Relaxed surfaces of TcLu17Al6O36 (P1)

Miller indices refer to the conventional cell with roughly a = 9.1 Å, b = 9.1 Å, c = 10.4 Å, alpha = 90.0°, beta = 90.0°, gamma = 120.0°. A slab's termination, or an adsorbate's site, needn't be the most stable one. Unless it was free, the lattice is the bulk crystal's, which may come from another functional.

A (001) slab (6 Al, 17 Lu, 36 O and 1 Tc atoms, net moment 4 μB), relaxed in r2SCAN with the first 20 atoms held:
60
Lattice="9.0221 0 0 -4.4948 7.8266 0 0 0 24.9683" pbc="T T F"
O 0.879 6.563 11.047
O 0.581 3.681 11.111
O -1.747 5.42 11.132
O 3.476 1.433 11.544
O 3.856 4.069 11.52
O 5.95 2.429 11.581
Lu -0.909 2.119 11.743
Lu 2.998 6.089 11.695
Lu -2.354 7.513 11.74
Al -0.085 5.229 12.108
Lu 5.249 0.521 12.472
Lu 2.207 2.958 12.513
Lu 5.821 4.406 12.531
O 7.408 0.229 12.69
O 0.86 1.229 12.71
O 4.989 6.428 12.685
O 1.577 5.043 13.121
O -0.72 6.777 13.127
O -1.083 3.901 13.159
Al 8.924 0.013 13.856
O 7.104 0.106 7.71
O 0.956 1.378 7.75
O 5.186 6.297 7.801
O -1.079 3.864 8.062
O -0.487 6.858 8.289
Lu 2.907 0.855 8.418
Lu 6.778 2.143 8.361
O 1.643 5.171 8.397
Lu 3.741 4.933 8.456
Al -0.005 0.037 8.623
Lu 0.755 3.25 8.917
Lu -2.107 5.501 8.917
Tc 1.346 7.016 8.968
O 3.01 2.864 9.162
O 5.446 3.802 9.24
O 5.08 1.165 9.321
O -0.722 1.561 9.712
O 3.416 6.664 9.732
O -2.883 7.661 9.746
Al 4.475 2.635 10.353
O 5.073 1.028 14.564
O 2.723 2.87 14.59
O 5.471 4.008 14.608
O -0.641 1.436 15.087
O 3.477 6.666 15.092
O -3.092 7.604 15.087
Lu -1.474 3.439 15.23
Lu 2.163 4.944 15.213
Lu -0.94 7.336 15.207
Al 4.415 2.638 15.778
Lu 6.587 0.465 15.898
Lu 1.456 1.821 15.9
Lu 5.206 5.608 15.938
O 0.503 3.79 16.328
O -1.629 5.455 16.337
O 0.875 6.471 16.323
O 3.377 1.264 16.53
O 6.111 2.402 16.541
O 3.757 4.221 16.551
Al -0.08 5.24 17.235

A (1-10) slab (12 Al, 34 Lu, 72 O and 2 Tc atoms, net moment 5.6 μB), relaxed in r2SCAN with the first 60 atoms held:
120
Lattice="9.0221 0 0 -0.0815 10.418 0 0 0 31.4427" pbc="T T F"
Al 9 1.734 11.976
Al 8.965 6.949 11.964
O 1.627 2.746 12.194
O 1.422 8.125 12.166
Lu 2.18 4.832 12.357
Lu 3.586 8.286 12.477
Lu 5.888 2.117 12.82
O 3.835 6.205 13.029
O 3.91 1.149 13.158
O 7.97 8.086 13.162
O 7.992 2.747 13.32
O 5.497 4.185 13.265
O 0.583 5.857 13.446
O 5.355 9.252 13.369
O 0.611 0.691 13.514
Lu 7.638 4.832 13.764
Lu 0.722 9.013 14.076
Lu 2.236 2.097 14.261
O 2.804 4.16 14.42
O 2.881 9.23 14.368
Al 4.478 5.184 14.57
Al 4.397 10.396 14.586
O 5.998 1.138 14.803
O 6.132 6.196 14.809
Lu 6.636 8.279 14.909
Lu 8.163 1.319 15.093
Tc 1.393 5.545 15.447
O 8.269 9.664 15.648
O 3.536 1.138 15.79
O 8.494 4.665 15.768
O 3.383 6.184 15.819
O 0.847 7.584 15.858
O 0.906 2.274 15.996
O 4.957 9.222 15.996
O 5.128 4.202 16.139
Lu 2.966 8.232 16.333
Lu 5.306 2.118 16.675
Lu 6.777 5.582 16.889
O 7.473 2.331 16.962
O 7.243 7.667 17.001
Al -0.018 3.465 17.173
Al 8.905 8.642 17.195
O 1.486 4.668 17.35
O 1.544 9.656 17.382
Lu 2.196 1.318 17.515
Lu 3.634 4.811 17.674
Lu 5.788 9.064 18.018
O 3.815 2.745 18.249
O 8.043 4.609 18.411
O 3.824 8.052 18.352
O 5.49 0.724 18.453
O 7.907 9.691 18.524
O 0.557 2.333 18.613
O 5.405 5.768 18.603
O 0.548 7.643 18.74
Lu 7.594 1.354 18.956
Lu 0.782 5.574 19.293
Lu 2.174 9.043 19.466
O 2.816 0.705 19.585
O 2.962 5.732 19.596
O 4.034 4.709 8.018
O 8.003 1.41 8.094
O 5.32 7.747 8.056
Tc 5.51 5.901 8.203
O 0.421 9.014 8.181
O 7.42 6.227 8.305
O 0.746 4.256 8.501
Lu 7.571 8.385 8.493
Lu 0.757 2.145 8.823
Lu 2.262 5.63 9.044
O 3.002 2.319 9.166
O 2.939 7.625 9.275
Al 4.285 3.505 9.502
O 5.958 4.427 9.565
Al 4.49 8.534 9.574
O 6.047 9.677 9.583
Lu 6.794 1.351 9.694
Lu 8.207 4.814 9.811
Lu 1.323 8.99 10.013
O 8.389 2.761 10.504
O 8.324 8.076 10.529
O 0.998 0.686 10.617
O 3.493 4.699 10.623
O 5.068 2.319 10.731
O 3.489 9.678 10.67
O 0.915 5.826 10.795
O 5.172 7.627 11.021
Lu 3.051 1.3 11.073
Lu 5.34 5.559 11.494
Lu 6.749 9.085 11.643
O 7.35 0.738 11.776
O 7.494 5.728 11.792
Al 4.464 1.718 19.8
Al 4.44 6.904 19.795
O 5.921 8.088 20.015
O 6.088 2.756 20.128
Lu 6.643 4.849 20.25
Lu 8.057 8.284 20.289
Lu 1.388 2.09 20.659
O 8.35 6.228 20.86
O 8.383 1.184 21.038
O 1.094 4.18 20.971
O 3.434 8.006 21.001
O 3.45 2.729 21.179
O 5.005 5.79 21.245
O 0.873 9.089 21.246
O 5.052 0.598 21.267
Lu 3.166 4.821 21.562
Lu 5.305 9.053 21.894
Al 0.074 5.138 22.087
Lu 6.662 2.214 22.185
O 7.436 9.365 22.164
Al -0.051 10.354 22.205
O 7.687 4.101 22.255
O 1.44 1.002 22.586
O 1.533 6.008 22.743
Lu 2.153 8.131 22.7
Lu 3.641 1.112 22.89
O 3.733 9.392 23.326
O 5.199 2.195 23.606

A (101) slab (12 Al, 34 Lu, 72 O and 2 Tc atoms, net moment 4.1 μB), relaxed in r2SCAN with the first 46 atoms held:
120
Lattice="9.0417 0 0 4.5003 13.0685 0 0 0 26.9709" pbc="T T F"
O 9.999 9.639 11.101
Al 4.48 3.639 11.256
Al 9.037 7.993 11.292
Al 4.49 12.359 11.28
O 3.538 1.986 11.499
O 8.076 6.356 11.582
Lu 5.318 0.683 11.653
Lu 9.846 5.021 11.662
Lu 5.267 9.384 11.705
O 12.568 10.708 11.656
O 7.498 0.358 11.759
O 2.968 4.695 11.787
O 7.486 9.035 11.813
O 8.364 3.584 12.548
O 8.311 12.317 12.541
O 3.792 7.901 12.556
Lu 2.204 0.818 12.786
Lu 6.718 5.141 12.811
Tc 11.241 9.434 12.828
O 5.056 3.706 13.091
O 9.639 8.114 13.125
O 5.058 12.463 13.091
O 10.615 11.223 13.846
O 5.499 0.713 13.912
O 10.023 5.092 13.933
O 5.516 9.412 13.943
Lu 12.097 12.964 13.907
O 1.641 2.543 13.952
Lu 3.09 4.286 13.954
O 6.141 6.861 13.967
Lu 7.606 8.62 13.964
Al 9.006 3.462 14.39
Al 4.502 7.798 14.388
Al 8.977 12.168 14.353
O 11.917 8.792 14.736
O 2.828 0.058 14.829
O 7.99 1.837 14.814
Lu 5.888 2.631 14.81
O 7.34 4.393 14.844
Lu 10.434 7.008 14.824
O 7.971 10.558 14.828
Lu 5.872 11.368 14.806
O 3.468 6.202 14.873
O 12.926 11.92 15.645
O 3.927 3.237 15.693
O 8.436 7.516 15.685
O 1.538 2.991 7.735
Lu 2.891 4.629 7.708
Lu 7.439 8.973 7.746
Lu 7.398 0.237 7.766
O 6.086 7.347 7.801
O 10.565 11.667 7.808
O 10.014 5.469 7.94
O 5.491 9.825 7.906
O 5.495 1.089 7.975
Al 9.12 3.869 8.413
Al 4.603 8.233 8.435
Al 9.086 12.544 8.442
O 2.929 0.247 8.526
O 8.025 2.138 8.602
O 7.467 4.626 8.594
O 3.502 6.52 8.58
Lu 10.489 7.408 8.641
Lu 5.976 3.043 8.666
O 11.988 8.993 8.656
O 8.005 10.847 8.673
Lu 5.96 11.724 8.698
O 3.905 3.59 9.295
O 8.452 7.973 9.372
O 12.927 12.257 9.355
Lu 2.312 2.016 9.541
Lu 6.841 6.395 9.61
Lu 11.331 10.735 9.666
O 9.732 3.602 10.107
O 5.194 7.968 10.139
O 9.685 12.305 10.141
O 6.019 2.588 10.723
O 10.527 6.937 10.718
O 5.983 11.267 10.756
O 0.95 0.873 10.897
Lu 8.218 2.214 10.896
O 5.455 5.238 10.927
Lu 3.673 6.562 10.879
Lu 8.185 10.907 10.964
Lu 2.283 1.787 16.019
Lu 6.767 6.166 15.993
Lu 11.295 10.488 15.953
O 9.672 12.054 16.128
O 9.669 3.345 16.229
O 5.117 7.721 16.209
O 10.523 6.494 16.894
O 6.005 10.914 16.907
O 6.027 2.255 16.979
Lu 8.199 1.808 17.081
Lu 8.159 10.522 17.102
Lu 3.639 6.253 17.194
O 9.979 9.256 17.225
O 0.963 0.586 17.292
O 5.443 4.946 17.254
Al 4.375 3.277 17.591
Al 8.914 7.593 17.647
O 12.502 10.293 17.75
Al 4.363 11.929 17.661
Lu 5.37 0.264 17.775
O 7.977 5.817 17.795
O 3.563 1.614 17.855
Lu 9.926 4.696 17.886
O 7.437 8.649 17.93
Lu 5.349 9.051 17.875
O 11.954 13.049 17.948
O 2.955 4.342 18.012
Tc 6.791 4.292 18.609
O 3.846 7.715 18.722
O 8.434 11.979 18.667
O 8.391 3.302 18.754
Lu 2.207 0.039 18.958
Lu 11.195 8.872 18.985
O 9.781 7.453 19.204
O 5.348 3.455 19.278
O 5.214 11.808 19.255

A (-111) slab (12 Al, 34 Lu, 72 O and 2 Tc atoms, net moment 6 μB), relaxed in r2SCAN with the first 45 atoms held:
120
Lattice="9.0221 0 0 4.4133 13.0186 0 0 0 26.9926" pbc="T T F"
O 5.084 4.3 11.296
O 9.605 8.704 11.311
O 4.957 12.926 11.325
O 0.995 2.919 12.134
O 6.153 1.087 12.172
Lu 3.1 3.725 12.158
O 10.649 5.465 12.18
O 5.497 7.259 12.171
Lu 7.638 8.076 12.181
O 6.132 9.794 12.196
O 9.869 11.534 12.2
Lu 11.988 12.337 12.19
Al 4.492 0.164 12.632
Al 9 4.525 12.615
Al 4.478 8.842 12.614
Lu 1.375 0.996 13.036
O 12.405 10.391 13.01
O 3.493 1.801 13.064
O 7.344 3.583 13.051
Lu 5.888 5.339 13.059
O 7.992 6.143 13.08
O 2.804 7.933 13.109
Tc 10.415 9.657 13.097
O 7.243 12.287 13.064
O 8.433 0.389 13.912
O 3.91 4.768 13.911
O 8.494 9.147 13.883
Lu 6.783 1.85 14.206
Lu 2.236 6.189 14.222
Lu 6.777 10.554 14.227
O 5.157 0.295 14.468
O 9.633 4.616 14.471
O 5.128 9 14.458
O 10.508 10.101 15.145
O 1.504 1.421 15.188
O 5.998 5.749 15.232
Lu 3.667 1.737 15.339
Lu 3.634 10.41 15.318
Lu 8.163 6.068 15.355
O 5.436 3.045 15.471
O 9.928 7.374 15.503
O 5.405 11.733 15.486
Al 9.046 0.36 15.734
Al 9.004 9.033 15.727
Al 4.479 4.691 15.757
O 8.102 8.509 7.643
O 3.718 4.193 7.716
O 12.62 12.804 7.767
Lu 6.671 9.901 7.94
Lu 6.785 1.191 7.981
Lu 2.267 5.544 7.973
O 5.085 0.021 8.253
O 9.594 4.375 8.266
O 5.017 8.701 8.269
O 10.475 9.725 8.904
O 1.549 1.029 9.025
O 6.035 5.408 8.987
Lu 8.114 5.723 9.134
Lu 3.538 10.062 9.132
Lu 3.629 1.385 9.153
O 5.488 2.645 9.186
O 9.959 7.025 9.178
Al 9.016 8.65 9.159
O 5.386 11.315 9.201
Al 4.584 4.307 9.294
Al 4.488 12.981 9.327
O 7.944 10.305 9.644
O 8.037 1.63 9.693
O 3.497 6.003 9.695
Lu 9.844 2.919 9.825
Lu 5.323 7.263 9.831
Lu 9.747 11.57 9.775
O 2.977 3.247 10.085
O 7.509 7.6 10.114
O 11.867 11.869 10.143
O 3.878 0.036 10.815
O 8.341 4.421 10.805
O 3.802 8.739 10.82
Lu 11.194 7.198 10.939
Lu 6.631 11.527 10.949
Lu 6.713 2.847 10.962
O 8.04 1.933 16.101
Lu 9.808 3.253 16.094
O 3.507 6.281 16.116
Lu 5.257 7.607 16.067
O 8.045 10.614 16.118
Lu 9.784 11.991 16.122
O 7.458 8.009 16.226
O 2.977 3.636 16.303
O 11.944 12.286 16.337
O 3.912 0.344 16.924
O 8.316 4.685 16.933
O 3.753 9.018 16.897
Lu 6.686 3.106 17.424
Lu 6.636 11.809 17.431
Lu 11.179 7.396 17.471
O 0.586 0.277 17.638
O 5.064 4.646 17.744
O 9.612 9.004 17.701
Lu 7.512 8.477 18.255
O 9.957 3.203 18.375
Lu 2.996 4.023 18.366
O 5.479 7.572 18.365
Lu 12.053 12.86 18.401
O 6.103 1.377 18.482
O 6.049 10.041 18.482
O 9.943 11.926 18.531
Al 8.924 4.907 18.63
O 10.584 5.667 18.567
Al 4.395 9.274 18.582
Al 4.455 0.62 18.655
Tc 1.737 1.376 18.93
O 12.508 10.872 19.047
O 8.011 6.579 19.062
O 7.339 12.793 19.235
O 3.582 2.215 19.288
O 7.428 4.097 19.288
Lu 6.11 5.709 19.271
O 2.95 8.385 19.291
Lu 10.634 10.051 19.277
